Relaxed crystal structures

NaBa2Cu2O5 (Immm), relaxed in r2SCAN+U:
{"group": "Immm", "cell": {"a": 3.98, "b": 3.747, "c": 20.406}, "sites": [["Na", "2c", 0.5, 0.5, 0], ["Ba", "4i", 0, 0, 0.3196], ["Cu", "4i", 0, 0, 0.0899], ["O", "2a", 0, 0, 0], ["O", "4i", 0, 0, 0.1833], ["O", "4j", 0.5, 0, 0.0888]]}

LiSr6Cu2O9 (Immm), relaxed in r2SCAN+U:
{"group": "Immm", "cell": {"a": 11.634, "b": 3.494, "c": 12.778}, "sites": [["Li", "2b", 0, 0.5, 0.5], ["Sr", "8m", 0.1618, 0, 0.3524], ["Sr", "4j", 0.5, 0, 0.3527], ["Cu", "4e", 0.1675, 0, 0], ["O", "2a", 0, 0, 0], ["O", "4e", 0.3284, 0, 0], ["O", "8m", 0.1664, 0, 0.1508], ["O", "4j", 0.5, 0, 0.1625]]}

BaYCuFeO5 (I4/mmm), relaxed in r2SCAN+U:
{"group": "I4/mmm", "cell": {"a": 5.487, "c": 15.286}, "sites": [["Y", "4c", 0, 0.5, 0], ["Ba", "4d", 0, 0.5, 0.25], ["Fe", "4e", 0, 0, 0.1218], ["Cu", "4e", 0, 0, 0.3921], ["O", "4e", 0, 0, 0.2434], ["O", "16m", 0.2476, 0.2476, 0.0921]]}

LiYCu2O4 (I4/mmm), relaxed in r2SCAN+U:
{"group": "I4/mmm", "cell": {"a": 5.384, "c": 5.937}, "sites": [["Li", "2a", 0, 0, 0], ["Y", "2b", 0, 0, 0.5], ["Cu", "4d", 0, 0.5, 0.25], ["O", "8f", 0.25, 0.25, 0.25]]}

CuV2O5 (Pmmn), relaxed in r2SCAN+U:
{"group": "Pmmn", "origin": 2, "cell": {"a": 3.539, "b": 11.489, "c": 5.37}, "sites": [["Cu", "2a", 0.25, 0.25, 0.1199], ["V", "4e", 0.25, 0.0995, 0.5877], ["O", "2a", 0.25, 0.25, 0.4735], ["O", "4e", 0.25, 0.1217, 0.8861], ["O", "4e", 0.25, 0.5701, 0.5245]]}
